Relaxed structures from a DFT study of a Si dangling bond (backed by three Si, a model of the Pb1 centre) near the interface of Si4O5N2 on Si(001)

They can include metastable forms and reference structures, such as a clean host or a free molecule. Learned potentials proposed many of the starting structures, and made any amorphous part.

A reaction's end (H7N22O54Si154, net moment 1 μB), relaxed in r2SCAN:
237
Lattice="11.5491 0 0 0 11.5491 0 -0.5436 -0.5228 28.8671" pbc="T T T"
O 10.934 7.369 0.122
O 3.291 11.349 0.327
O 0.364 11.466 0.368
Si 10.271 11.459 0.519
Si 9.299 3.858 0.568
O 5.091 6.025 0.57
Si 4.515 7.538 0.62
Si 4.936 11.263 0.621
Si 2.2 3.537 0.661
Si 5.198 3.288 0.828
Si 9.494 7.479 0.992
Si 2.239 7.527 1.077
Si 1.836 11.37 1.143
Si 9.535 1.813 1.825
O 5.536 8.081 1.776
Si 5.456 5.254 2.017
Si 9.543 9.6 1.966
Si 5.482 1.464 2.137
Si 1.785 5.48 2.058
Si 9.391 5.541 2.214
Si 1.846 1.831 2.263
Si 5.518 9.658 2.265
Si 1.791 9.407 2.359
Si 7.57 1.73 3.273
Si 11.344 1.862 3.415
Si 11.394 5.55 3.445
Si 7.388 5.619 3.392
Si 7.597 9.65 3.382
Si 3.653 5.559 3.512
Si 11.327 9.459 3.518
Si 3.707 1.73 3.648
Si 3.673 9.556 3.72
Si 7.489 3.666 4.728
Si 7.489 7.611 4.7
Si 7.573 -0.069 4.815
Si 11.349 7.5 4.815
Si 11.357 11.451 4.786
Si 3.709 3.688 4.931
Si 11.368 3.697 4.873
Si 3.688 7.513 4.872
Si 3.639 11.437 5.045
Si 9.398 7.532 6.135
Si 9.468 -0.109 6.191
Si 1.745 3.683 6.239
Si 5.65 3.677 6.226
Si 9.403 3.701 6.167
Si 1.728 7.534 6.188
Si 5.632 7.556 6.182
Si 5.652 11.421 6.221
Si 1.666 11.434 6.252
Si 9.412 5.63 7.543
Si 1.704 9.475 7.536
Si 9.438 9.477 7.51
Si 1.723 1.779 7.613
Si 5.626 1.764 7.594
Si 9.445 1.79 7.571
Si 1.74 5.628 7.58
Si 5.645 5.631 7.557
Si 5.614 9.479 7.554
Si 3.678 1.754 8.921
Si 7.532 1.755 8.949
Si 3.693 5.634 8.918
Si 11.349 5.631 8.927
Si 3.644 9.495 8.871
Si 7.534 9.488 8.912
Si 11.352 9.484 8.904
Si 11.36 1.778 8.956
Si 7.529 5.632 8.954
Si -0.178 -0.162 10.312
Si 3.657 -0.168 10.284
Si 7.521 -0.163 10.325
Si -0.179 3.695 10.294
Si 3.682 3.678 10.262
Si 7.517 3.681 10.278
Si -0.177 7.587 10.274
Si 3.657 7.597 10.256
Si 7.529 7.583 10.285
Si 9.433 3.643 11.619
Si 1.767 3.658 11.636
Si 5.594 3.685 11.632
Si 9.461 7.606 11.633
Si 5.579 7.66 11.612
Si 1.761 -0.171 11.687
Si 5.561 -0.162 11.665
Si 9.454 -0.157 11.686
Si 1.744 7.56 11.656
Si 9.478 5.613 12.845
Si 5.534 5.696 12.851
Si 5.56 1.758 13.019
Si 1.753 5.587 12.964
Si 1.744 1.755 13.061
Si 9.441 1.76 13.058
Si 1.802 9.462 13.082
Si 5.612 9.523 13.115
Si 9.447 9.493 13.079
Si 7.513 5.774 14.046
Si -0.216 5.436 14.252
Si 3.692 5.672 14.312
Si -0.186 1.707 14.443
Si 7.477 1.723 14.385
Si 3.672 1.81 14.44
Si -0.153 9.418 14.402
Si 3.711 9.458 14.532
Si 7.554 9.623 14.519
Si 7.326 3.857 15.289
Si -0.127 7.362 15.531
Si 7.526 7.548 15.596
Si -0.185 -0.239 15.814
Si 3.734 -0.103 15.822
Si -0.265 3.611 15.839
Si 3.61 3.806 15.75
Si 3.732 7.472 15.879
Si 7.62 -0.017 16.061
Si 9.065 3.855 16.751
Si 5.621 4.441 16.806
Si 9.485 7.082 16.779
Si 1.682 6.876 16.933
Si 1.746 0.171 17.031
H 1.729 1.67 17.045
Si 5.778 6.795 16.955
Si 1.701 4.368 17.069
Si 5.58 -0.047 17.318
N 9.282 5.425 17.414
Si 9.68 -0.044 17.481
O 8.303 2.756 17.784
O 1.365 7.841 18.234
O 5.362 10.104 18.217
N 5.652 1.337 18.438
O 6.04 3.948 18.353
N 9.771 7.628 18.42
O 10.243 1.116 18.534
O 6.28 6.967 18.514
O 9.47 10.23 18.466
Si 6.902 2.594 18.613
O 1.983 3.702 18.553
Si 9.699 5.999 18.949
Si 1.844 -0.061 19.367
Si 9.385 8.931 19.427
O 11.132 5.431 19.455
N 3.56 -0.112 19.623
O 3.412 8.659 19.569
Si 4.427 9.931 19.56
Si 1.803 8.368 19.692
Si 4.542 1.312 19.801
Si 7.136 7.051 19.892
Si 10.867 1.32 20.038
N 1.045 1.481 19.957
Si 1.925 3.031 20.033
N 7.797 8.654 20.02
O 7.407 2.311 20.116
N 8.484 5.912 20.128
N 1.183 9.984 20.059
N 3.486 2.518 20.576
O 1.353 7.093 20.682
O 7.558 -0.312 20.812
Si 0.443 5.69 20.813
O 10.369 9.021 20.768
O 5.411 9.694 20.821
O 10.596 -0.01 20.908
O 10.147 2.5 20.895
H 6.145 6.822 20.944
O 1.331 4.291 20.974
Si 7.016 9.734 21.077
Si 7.051 1.176 21.242
Si -0.107 10.192 21.183
N 5.37 1.151 21.354
Si 9.016 5.634 21.734
N 10.752 5.853 22.028
H 2.902 0.519 22.096
Si 3.882 1.608 22.082
O 8.627 4.148 22.24
Si 9.259 2.664 22.269
O 8.004 1.642 22.462
O 8.104 6.681 22.569
O 7.321 9.262 22.61
O 0.539 10.388 22.669
Si 7.237 7.808 23.326
O 5.649 7.417 23.372
O 10.187 2.436 23.562
O 3.951 2.051 23.651
H 1.438 5.004 23.7
Si 10.96 6.193 23.709
O 10.752 7.797 23.963
Si 1.013 10.891 24.163
H 7.059 4.394 24.33
N 0.865 5.536 24.342
O 3.22 8.048 24.334
O 2.518 -0.063 24.372
O 9.672 5.56 24.487
O 0.059 0.548 24.648
Si 4.712 7.499 24.69
Si 3.582 1.046 24.921
Si 10.494 1.671 24.947
N 7.843 7.748 24.929
N 0.874 9.464 25.1
N 7.112 4.949 25.173
Si 8.385 6.083 25.327
Si 10.882 8.758 25.27
O 4.92 0.284 25.427
O 4.604 6.014 25.372
O 9.788 9.933 25.419
Si 2.199 8.498 25.537
O 9.208 0.934 25.607
N 5.384 8.611 25.82
O 11.007 2.791 25.98
Si 1.359 5.583 26.001
Si 7.062 8.831 26.04
N 7.273 10.555 26.029
O 3.026 1.961 26.134
Si 5.736 5.142 26.175
Si 8.901 11.025 26.244
O 1.847 7.103 26.302
O 2.482 4.485 26.404
O 10.842 7.849 26.596
O 2.991 9.454 26.566
Si 5.936 -0.073 26.658
N 5.098 3.67 26.798
Si 3.401 3.293 27.018
N 0.009 5.255 27.022
N 8.849 6.126 26.96
Si 4.448 9.121 27.153
O 6.501 1.301 27.31
Si -0.386 3.612 27.354
O 6.278 6.04 27.429
Si 10.443 6.5 27.399
O 7.455 8.379 27.557
O 9.23 11.012 27.837
Si 6.083 2.756 27.932
H 1.291 9.269 27.919
N 5.098 10.545 27.882
Si 7.618 6.792 27.96
O 0.727 2.821 28.205
O 4.286 7.907 28.19
H 0.727 8.856 28.16
O 9.896 3.591 28.325
O 7.433 3.462 28.474
N 3.191 2.979 28.732

A reaction's end (H7N22O54Si154, net moment 1 μB), relaxed in r2SCAN:
237
Lattice="11.5491 0 0 0 11.5491 0 -0.5436 -0.5228 28.8671" pbc="T T T"
O 10.938 7.363 0.126
O 3.295 11.345 0.329
O 0.368 11.461 0.371
Si 10.275 11.454 0.522
Si 9.302 3.853 0.571
O 5.094 6.02 0.573
Si 4.519 7.534 0.623
Si 4.94 11.258 0.625
Si 2.203 3.532 0.664
Si 5.202 3.284 0.831
Si 9.498 7.474 0.996
Si 2.242 7.523 1.08
Si 1.84 11.365 1.145
Si 9.539 1.809 1.829
O 5.541 8.077 1.778
Si 5.459 5.25 2.02
Si 9.547 9.595 1.969
Si 5.486 1.459 2.14
Si 1.789 5.475 2.061
Si 9.395 5.536 2.217
Si 1.85 1.826 2.266
Si 5.521 9.654 2.268
Si 1.795 9.403 2.362
Si 7.574 1.726 3.277
Si 11.348 1.857 3.418
Si 11.398 5.545 3.448
Si 7.391 5.615 3.395
Si 7.601 9.646 3.385
Si 3.657 5.554 3.515
Si 11.331 9.454 3.521
Si 3.71 1.725 3.651
Si 3.676 9.552 3.723
Si 7.493 3.661 4.731
Si 7.493 7.606 4.703
Si 7.576 -0.073 4.818
Si 11.352 7.495 4.818
Si 11.361 11.446 4.789
Si 3.712 3.683 4.934
Si 11.372 3.692 4.876
Si 3.692 7.509 4.875
Si 3.642 11.432 5.048
Si 9.402 7.527 6.139
Si 1.749 3.678 6.242
Si 5.653 3.672 6.229
Si 9.406 3.696 6.171
Si 1.732 7.529 6.192
Si 5.635 7.552 6.186
Si 5.655 11.416 6.225
Si 9.472 11.435 6.194
Si 1.669 11.43 6.255
Si 9.415 5.626 7.546
Si 1.708 9.47 7.539
Si 9.442 9.472 7.514
Si 1.726 1.775 7.616
Si 5.629 1.759 7.597
Si 9.448 1.785 7.574
Si 1.743 5.623 7.583
Si 5.648 5.626 7.561
Si 5.618 9.475 7.557
Si 3.682 1.749 8.925
Si 3.697 5.629 8.921
Si 11.352 5.627 8.93
Si 3.648 9.491 8.875
Si 7.538 9.483 8.916
Si 11.356 9.479 8.907
Si 7.536 1.75 8.952
Si 11.363 1.774 8.959
Si 7.533 5.627 8.957
Si -0.175 -0.166 10.315
Si 3.661 -0.173 10.287
Si 7.525 -0.168 10.328
Si -0.175 3.69 10.297
Si 3.685 3.673 10.265
Si 7.521 3.676 10.281
Si -0.174 7.582 10.277
Si 3.661 7.592 10.259
Si 7.533 7.578 10.289
Si 9.437 3.639 11.623
Si 1.771 3.653 11.64
Si 5.598 3.68 11.635
Si 9.464 7.601 11.636
Si 5.583 7.656 11.616
Si 1.765 -0.176 11.69
Si 5.565 -0.166 11.669
Si 9.458 -0.161 11.689
Si 1.748 7.555 11.66
Si 9.482 5.608 12.848
Si 5.538 5.691 12.854
Si 5.564 1.753 13.023
Si 1.757 5.582 12.968
Si 1.748 1.75 13.064
Si 9.444 1.755 13.062
Si 1.805 9.457 13.085
Si 5.616 9.518 13.118
Si 9.451 9.489 13.083
Si 7.517 5.769 14.05
Si -0.212 5.431 14.255
Si 3.695 5.667 14.316
Si -0.182 1.702 14.447
Si 7.481 1.718 14.388
Si 3.675 1.805 14.443
Si -0.149 9.413 14.406
Si 3.714 9.453 14.535
Si 7.558 9.618 14.522
Si 7.329 3.852 15.293
Si -0.124 7.357 15.534
Si 7.53 7.543 15.599
Si -0.181 -0.244 15.817
Si 3.738 -0.107 15.826
Si -0.262 3.606 15.842
Si 3.614 3.801 15.754
Si 3.735 7.467 15.882
Si 7.624 -0.022 16.065
Si 9.069 3.851 16.755
Si 5.625 4.436 16.809
Si 9.488 7.077 16.782
Si 1.685 6.872 16.936
Si 1.75 0.166 17.034
H 1.732 1.665 17.048
Si 5.782 6.79 16.958
Si 1.705 4.363 17.073
Si 5.584 -0.052 17.321
N 9.286 5.421 17.417
Si 9.683 -0.049 17.484
O 8.306 2.751 17.787
O 1.369 7.837 18.237
O 5.366 10.099 18.22
N 5.655 1.332 18.441
O 6.044 3.943 18.357
N 9.775 7.623 18.423
O 10.246 1.111 18.537
O 6.284 6.962 18.518
O 9.473 10.225 18.47
Si 6.905 2.588 18.617
O 1.987 3.697 18.556
Si 9.702 5.994 18.953
Si 1.848 -0.065 19.37
Si 9.388 8.926 19.43
O 11.135 5.426 19.458
N 3.564 -0.117 19.627
O 3.416 8.654 19.572
Si 4.431 9.926 19.563
Si 1.806 8.364 19.695
Si 4.545 1.307 19.805
Si 7.139 7.046 19.896
Si 10.87 1.315 20.041
N 1.049 1.476 19.96
Si 1.929 3.026 20.037
N 7.801 8.649 20.023
O 7.41 2.306 20.12
N 8.488 5.907 20.132
N 1.186 9.979 20.062
N 3.49 2.513 20.58
O 1.357 7.088 20.685
O 7.561 -0.317 20.816
Si 0.446 5.685 20.816
O 10.373 9.016 20.771
O 5.414 9.689 20.825
O 10.6 -0.015 20.911
O 10.15 2.495 20.899
H 6.149 6.817 20.948
O 1.335 4.286 20.977
Si 7.019 9.729 21.08
Si 7.055 1.171 21.246
Si -0.104 10.188 21.187
N 5.374 1.146 21.357
Si 9.02 5.629 21.738
N 10.756 5.849 22.031
H 2.906 0.514 22.099
Si 3.885 1.603 22.085
O 8.631 4.143 22.244
Si 9.263 2.659 22.272
O 8.007 1.637 22.465
O 8.108 6.676 22.572
O 7.324 9.257 22.614
O 0.543 10.383 22.672
Si 7.241 7.803 23.33
O 5.654 7.411 23.376
O 10.191 2.431 23.565
O 3.955 2.046 23.654
H 1.449 5.009 23.701
Si 10.964 6.188 23.712
O 10.757 7.791 23.968
Si 1.016 10.886 24.167
H 7.062 4.39 24.334
N 0.869 5.53 24.345
O 3.224 8.042 24.337
O 2.522 -0.068 24.375
O 9.677 5.555 24.491
O 0.062 0.543 24.651
Si 4.715 7.493 24.694
Si 3.586 1.041 24.924
N 7.848 7.743 24.933
Si 10.497 1.665 24.95
N 0.877 9.459 25.103
N 7.116 4.945 25.177
Si 8.39 6.078 25.331
Si 10.886 8.753 25.274
O 4.923 0.279 25.43
O 4.608 6.008 25.376
O 9.792 9.928 25.423
Si 2.203 8.494 25.54
O 9.211 0.929 25.609
N 5.388 8.605 25.824
O 11.01 2.785 25.984
Si 1.364 5.578 26.004
Si 7.067 8.826 26.043
N 7.277 10.55 26.032
O 3.03 1.956 26.138
Si 5.74 5.136 26.179
Si 8.905 11.021 26.247
O 1.85 7.099 26.305
O 2.486 4.48 26.407
O 10.845 7.844 26.6
O 2.995 9.45 26.567
Si 5.94 -0.078 26.662
N 5.102 3.665 26.801
Si 3.405 3.288 27.022
N 0.013 5.25 27.025
N 8.853 6.121 26.964
Si 4.452 9.116 27.156
O 6.505 1.296 27.314
Si -0.382 3.607 27.357
O 6.282 6.035 27.433
Si 10.447 6.495 27.402
O 7.459 8.373 27.561
O 9.234 11.009 27.84
Si 6.087 2.751 27.936
H 1.298 9.261 27.922
N 5.102 10.54 27.885
Si 7.622 6.787 27.964
O 0.731 2.816 28.208
O 4.287 7.902 28.192
H 0.731 8.852 28.163
O 9.9 3.587 28.329
O 7.437 3.457 28.478
N 3.195 2.975 28.735

A reaction's end (H7N22O54Si154, net moment 1 μB), relaxed in r2SCAN:
237
Lattice="11.5491 0 0 0 11.5491 0 -0.5436 -0.5228 28.8671" pbc="T T T"
O 10.912 7.29 0.167
O 0.343 11.47 0.349
O 3.33 11.37 0.366
Si 10.251 11.461 0.512
Si 9.293 3.847 0.569
O 5.215 6.001 0.593
Si 4.97 11.257 0.635
Si 2.205 3.513 0.654
Si 4.601 7.498 0.661
H 1.724 9.701 0.66
Si 5.208 3.263 0.823
Si 9.466 7.447 1.003
Si 2.307 7.44 1.055
Si 1.832 11.364 1.097
Si 9.532 1.806 1.829
O 5.582 8.061 1.834
Si 9.534 9.587 1.941
Si 5.497 5.206 2.042
Si 5.502 1.449 2.148
Si 1.804 5.422 2.063
Si 1.842 1.812 2.239
Si 9.38 5.515 2.227
Si 1.812 9.36 2.315
Si 5.552 9.654 2.274
Si 7.581 1.726 3.286
Si 11.351 1.856 3.402
Si 11.401 5.532 3.433
Si 7.4 5.592 3.429
Si 7.62 9.646 3.393
Si 3.67 5.524 3.51
Si 11.335 9.453 3.469
Si 3.702 1.719 3.626
Si 3.69 9.563 3.697
Si 7.501 7.603 4.704
Si 7.586 -0.074 4.822
Si 7.502 3.644 4.755
Si 3.694 7.501 4.842
Si 11.363 7.493 4.783
Si 11.374 11.437 4.758
Si 3.714 3.666 4.928
Si 11.376 3.685 4.867
Si 3.636 11.434 5.029
Si 9.418 7.524 6.124
Si 1.751 3.671 6.235
Si 5.65 3.659 6.232
Si 9.42 3.686 6.175
Si 1.738 7.526 6.167
Si 5.633 7.549 6.17
Si 1.669 11.422 6.24
Si 5.652 11.409 6.211
Si 9.49 11.425 6.181
Si 5.647 5.623 7.55
Si 9.426 5.624 7.537
Si 1.711 9.463 7.524
Si 5.616 9.469 7.546
Si 9.451 9.465 7.504
Si 5.628 1.746 7.594
Si 1.728 1.766 7.606
Si 9.462 1.772 7.57
Si 1.748 5.622 7.567
Si 3.681 1.74 8.919
Si 7.541 1.74 8.941
Si 3.697 5.627 8.912
Si 7.537 5.624 8.943
Si 11.36 5.625 8.922
Si 3.648 9.485 8.866
Si 7.54 9.477 8.902
Si 11.363 9.473 8.899
Si 11.371 1.766 8.957
Si -0.17 -0.174 10.31
Si 3.661 -0.18 10.282
Si 7.528 -0.175 10.319
Si -0.17 3.687 10.289
Si 3.686 3.668 10.256
Si 7.525 3.671 10.267
Si -0.169 7.578 10.271
Si 3.661 7.588 10.252
Si 7.535 7.573 10.278
Si 9.44 3.635 11.612
Si 1.774 3.65 11.634
Si 5.601 3.676 11.624
Si 9.466 7.598 11.627
Si 5.585 7.652 11.607
Si 1.767 -0.181 11.688
Si 5.568 -0.171 11.661
Si 9.46 -0.167 11.681
Si 1.751 7.552 11.655
Si 9.483 5.604 12.84
Si 5.54 5.686 12.846
Si 5.566 1.75 13.014
Si 1.758 5.578 12.963
Si 1.749 1.747 13.059
Si 9.446 1.752 13.053
Si 1.806 9.453 13.082
Si 5.618 9.514 13.112
Si 9.453 9.485 13.076
Si 7.518 5.766 14.042
Si -0.212 5.429 14.249
Si 3.697 5.664 14.31
Si -0.181 1.701 14.441
Si 7.483 1.717 14.381
Si 3.677 1.804 14.437
Si -0.149 9.411 14.402
Si 3.716 9.451 14.53
Si 7.559 9.616 14.516
Si 7.331 3.851 15.287
Si -0.123 7.354 15.53
Si 7.531 7.539 15.592
Si 3.614 3.799 15.75
Si -0.182 -0.245 15.812
Si 3.737 -0.108 15.82
Si -0.262 3.604 15.837
Si 3.735 7.465 15.876
Si 7.623 -0.022 16.059
Si 9.069 3.85 16.752
Si 5.626 4.436 16.802
Si 9.488 7.074 16.779
Si 1.685 6.871 16.933
Si 1.749 0.165 17.031
H 1.732 1.664 17.045
Si 5.782 6.789 16.951
Si 1.705 4.363 17.07
Si 5.582 -0.051 17.317
N 9.288 5.419 17.417
Si 9.683 -0.049 17.48
O 8.305 2.749 17.783
O 1.369 7.836 18.234
O 5.363 10.101 18.216
N 5.653 1.334 18.437
O 6.044 3.945 18.351
N 9.773 7.624 18.418
O 10.245 1.109 18.536
O 6.284 6.965 18.51
O 9.474 10.225 18.466
Si 6.904 2.59 18.612
O 1.983 3.701 18.556
Si 9.7 5.997 18.952
Si 1.845 -0.064 19.368
Si 9.386 8.926 19.426
O 11.131 5.431 19.465
N 3.561 -0.114 19.622
O 3.414 8.657 19.569
Si 4.428 9.929 19.559
Si 1.805 8.364 19.694
Si 4.542 1.31 19.801
Si 7.135 7.051 19.89
Si 10.868 1.313 20.041
N 1.046 1.477 19.958
Si 1.923 3.029 20.036
N 7.798 8.654 20.018
O 7.407 2.309 20.116
N 8.483 5.914 20.129
N 1.184 9.98 20.063
N 3.485 2.515 20.578
O 1.355 7.091 20.685
O 7.56 -0.312 20.811
Si 0.443 5.691 20.824
O 10.369 9.016 20.769
O 5.412 9.694 20.82
O 10.602 -0.014 20.916
O 10.147 2.495 20.895
H 6.14 6.824 20.938
O 1.324 4.285 20.98
Si 7.017 9.734 21.075
Si 7.051 1.174 21.242
Si -0.105 10.185 21.188
N 5.37 1.149 21.353
Si 9.011 5.639 21.737
N 10.747 5.864 22.036
H 2.903 0.513 22.095
Si 3.881 1.603 22.081
O 8.623 4.148 22.229
Si 9.256 2.666 22.265
O 8.003 1.642 22.462
O 8.092 6.686 22.565
O 7.32 9.264 22.61
O 0.534 10.363 22.679
Si 7.226 7.811 23.325
O 5.636 7.432 23.374
O 10.184 2.447 23.561
O 3.948 2.043 23.652
H 1.254 4.726 23.744
Si 10.959 6.16 23.725
O 10.795 7.745 24.079
Si 1.004 10.886 24.169
H 7.08 4.37 24.337
N 0.861 5.463 24.316
O 3.223 8.094 24.348
O 2.512 -0.071 24.373
O 9.645 5.53 24.463
O 0.052 0.552 24.634
Si 4.702 7.51 24.695
Si 3.578 1.036 24.92
Si 10.484 1.668 24.942
N 7.831 7.743 24.928
N 0.875 9.484 25.137
N 7.108 4.946 25.167
Si 8.382 6.08 25.322
O 4.909 0.263 25.425
O 4.595 6.02 25.368
Si 10.902 8.753 25.354
O 9.786 9.914 25.448
O 9.198 0.922 25.588
Si 2.194 8.503 25.557
N 5.372 8.609 25.838
O 10.992 2.783 25.984
Si 1.349 5.547 25.973
Si 7.055 8.826 26.042
N 7.265 10.548 26.019
O 3.026 1.949 26.136
Si 5.73 5.14 26.162
O 1.81 7.076 26.228
Si 8.89 11.021 26.242
O 2.478 4.468 26.403
Si 5.929 -0.086 26.654
O 10.882 7.91 26.729
O 2.955 9.383 26.669
N 5.097 3.669 26.792
N 8.869 6.149 26.948
Si 3.403 3.282 27.017
N 0.002 5.249 27.012
Si 4.448 9.096 27.188
O 6.493 1.294 27.294
Si -0.391 3.609 27.356
O 6.29 6.04 27.404
Si 10.458 6.505 27.431
O 7.456 8.38 27.559
O 9.199 11.037 27.838
Si 6.085 2.749 27.921
Si 7.624 6.791 27.949
N 5.104 10.534 27.888
O 0.735 2.819 28.194
O 4.35 7.881 28.236
O 9.904 3.588 28.342
O 7.439 3.451 28.459
H 1.238 7.124 28.564
N 3.2 2.973 28.733

A reaction's end (H7N22O54Si154, net moment 1 μB), relaxed in HSE06:
237
Lattice="11.5491 0 0 0 11.5491 0 -0.5436 -0.5228 28.8671" pbc="T T T"
O 10.936 7.351 0.123
O 3.289 11.345 0.349
O 0.359 11.459 0.39
Si 10.269 11.455 0.54
Si 9.3 3.845 0.573
O 5.091 6.032 0.592
Si 4.519 7.543 0.648
Si 4.931 11.259 0.63
Si 2.199 3.544 0.669
Si 5.182 3.296 0.833
Si 9.499 7.472 0.989
Si 2.244 7.531 1.111
Si 1.833 11.368 1.157
Si 9.541 1.811 1.844
O 5.542 8.085 1.797
Si 5.45 5.256 2.033
Si 9.547 9.592 1.977
Si 5.477 1.467 2.14
Si 1.789 5.478 2.078
Si 9.392 5.536 2.215
Si 1.85 1.834 2.271
Si 5.518 9.661 2.28
Si 1.791 9.413 2.384
Si 7.569 1.73 3.279
Si 11.349 1.864 3.427
Si 7.39 5.615 3.399
Si 7.601 9.649 3.39
Si 11.392 5.548 3.454
Si 3.653 5.562 3.529
Si 11.325 9.458 3.534
Si 3.709 1.731 3.657
Si 3.676 9.559 3.735
Si 7.491 3.663 4.734
Si 7.491 7.609 4.705
Si 7.575 -0.067 4.821
Si 11.349 7.497 4.824
Si 11.358 11.453 4.795
Si 3.712 3.688 4.94
Si 11.37 3.697 4.883
Si 3.689 7.516 4.883
Si 3.641 11.441 5.056
Si 9.398 7.531 6.141
Si 9.469 -0.106 6.197
Si 1.747 3.684 6.245
Si 5.653 3.676 6.233
Si 9.403 3.7 6.173
Si 1.729 7.534 6.196
Si 5.635 7.556 6.188
Si 5.656 11.422 6.227
Si 1.666 -0.114 6.258
Si 9.413 5.63 7.547
Si 1.705 9.476 7.539
Si 9.44 9.478 7.512
Si 1.724 1.78 7.617
Si 5.629 1.764 7.599
Si 9.446 1.791 7.576
Si 1.742 5.629 7.585
Si 5.647 5.632 7.561
Si 5.617 9.48 7.557
Si 3.68 1.754 8.922
Si 3.696 5.636 8.92
Si 11.35 5.633 8.929
Si 3.647 9.497 8.872
Si 7.537 9.49 8.914
Si 11.353 9.487 8.905
Si 7.535 1.755 8.953
Si 11.361 1.779 8.959
Si 7.531 5.633 8.957
Si -0.177 -0.16 10.312
Si 3.659 -0.168 10.284
Si 7.524 -0.163 10.326
Si -0.177 3.696 10.294
Si 3.684 3.678 10.26
Si 7.52 3.682 10.277
Si -0.176 7.589 10.273
Si 3.658 7.599 10.255
Si 7.532 7.585 10.285
Si 9.436 3.645 11.616
Si 1.77 3.661 11.633
Si 5.597 3.684 11.628
Si 9.463 7.61 11.63
Si 5.581 7.664 11.609
Si 1.762 -0.17 11.686
Si 5.564 -0.161 11.664
Si 9.457 -0.155 11.685
Si 1.746 7.563 11.654
Si 9.483 5.616 12.838
Si 5.536 5.696 12.84
Si 5.563 1.759 13.014
Si 1.756 5.59 12.959
Si 1.746 1.758 13.056
Si 9.443 1.763 13.054
Si 1.802 9.464 13.079
Si 5.615 9.523 13.112
Si 9.449 9.496 13.078
Si 7.514 5.776 14.031
Si -0.212 5.441 14.245
Si 3.697 5.672 14.302
Si -0.183 1.713 14.437
Si 7.48 1.724 14.378
Si 3.674 1.812 14.432
Si -0.152 9.421 14.4
Si 3.712 9.457 14.526
Si 7.555 9.626 14.515
Si 7.33 3.862 15.277
Si -0.124 7.363 15.528
Si 7.53 7.543 15.581
Si 3.613 3.809 15.737
Si -0.185 -0.231 15.805
Si 3.732 -0.1 15.812
Si -0.264 3.619 15.828
Si 3.741 7.466 15.865
Si 7.617 -0.012 16.055
Si 9.064 3.861 16.743
Si 5.625 4.444 16.789
Si 9.484 7.075 16.769
Si 5.787 6.794 16.945
Si 1.692 6.873 16.918
Si 1.746 0.19 17.017
H 1.728 1.689 17.01
Si 1.706 4.369 17.055
Si 5.572 -0.038 17.311
N 9.287 5.426 17.413
Si 9.679 -0.037 17.473
O 8.294 2.754 17.761
O 1.393 7.833 18.224
O 5.356 10.117 18.209
O 6.037 3.945 18.332
N 5.643 1.345 18.424
N 9.758 7.633 18.405
O 9.467 10.231 18.445
O 10.239 1.113 18.533
O 1.981 3.707 18.54
O 6.295 6.972 18.5
Si 6.897 2.593 18.595
Si 9.696 6.011 18.946
Si 1.845 -0.05 19.352
Si 9.384 8.939 19.413
O 11.127 5.452 19.457
N 3.559 -0.1 19.611
O 3.42 8.67 19.568
Si 4.427 9.945 19.554
Si 1.814 8.372 19.68
Si 4.538 1.323 19.789
N 1.045 1.489 19.941
Si 7.142 7.066 19.883
Si 10.87 1.317 20.033
Si 1.922 3.04 20.02
N 7.801 8.669 20.015
N 1.192 9.989 20.039
O 7.406 2.305 20.094
N 8.487 5.929 20.129
N 3.48 2.522 20.567
O 1.358 7.103 20.673
O 10.38 9.027 20.742
O 7.555 -0.306 20.829
Si 0.444 5.706 20.809
O 5.412 9.709 20.811
O 10.615 -0.014 20.899
O 10.15 2.483 20.905
H 6.144 6.841 20.931
O 1.328 4.302 20.957
Si 7.013 9.739 21.075
Si 7.045 1.185 21.23
Si -0.093 10.189 21.168
N 5.366 1.166 21.335
Si 9.02 5.645 21.732
N 10.755 5.872 22.026
H 2.904 0.517 22.083
Si 3.878 1.611 22.069
O 8.647 4.154 22.226
Si 9.256 2.664 22.27
O 7.986 1.664 22.451
O 8.094 6.679 22.568
O 7.308 9.254 22.604
O 0.552 10.375 22.655
Si 7.225 7.804 23.323
O 5.64 7.415 23.377
O 3.956 2.041 23.64
O 10.161 2.425 23.576
H 1.406 4.972 23.701
Si 10.955 6.197 23.711
O 10.752 7.795 23.985
Si 1.012 10.884 24.151
H 7.059 4.391 24.341
N 0.854 5.528 24.339
O 3.222 8.04 24.342
O 2.508 -0.052 24.364
O 9.661 5.565 24.474
O 0.043 0.53 24.625
Si 4.712 7.495 24.699
Si 3.583 1.045 24.913
N 7.829 7.748 24.927
Si 10.488 1.653 24.952
N 0.877 9.461 25.096
N 7.113 4.95 25.179
Si 8.38 6.09 25.322
Si 10.887 8.754 25.289
O 4.909 0.27 25.427
O 4.614 6.014 25.382
Si 2.196 8.487 25.538
O 9.786 9.916 25.459
O 9.213 0.915 25.626
N 5.377 8.607 25.832
O 11.016 2.763 25.988
Si 1.351 5.57 25.995
Si 7.055 8.829 26.044
N 7.267 10.552 26.045
O 3.041 1.966 26.125
Si 5.743 5.142 26.185
O 1.839 7.089 26.291
Si 8.897 11.014 26.271
O 2.476 4.477 26.396
O 10.865 7.842 26.611
O 2.982 9.43 26.578
Si 5.921 -0.081 26.663
N 5.099 3.675 26.808
Si 3.402 3.295 27.017
N 0.003 5.239 27.017
N 8.856 6.137 26.951
Si 4.441 9.112 27.166
O 6.471 1.297 27.315
Si -0.395 3.598 27.355
O 6.291 6.032 27.44
Si 10.448 6.492 27.399
O 7.453 8.374 27.556
Si 6.07 2.751 27.943
N 5.085 10.54 27.889
O 9.219 11.01 27.863
Si 7.629 6.793 27.955
H 1.314 9.251 27.959
O 0.71 2.828 28.231
O 4.282 7.911 28.216
H 0.741 8.851 28.207
O 9.876 3.575 28.309
O 7.421 3.433 28.503
N 3.183 2.987 28.73
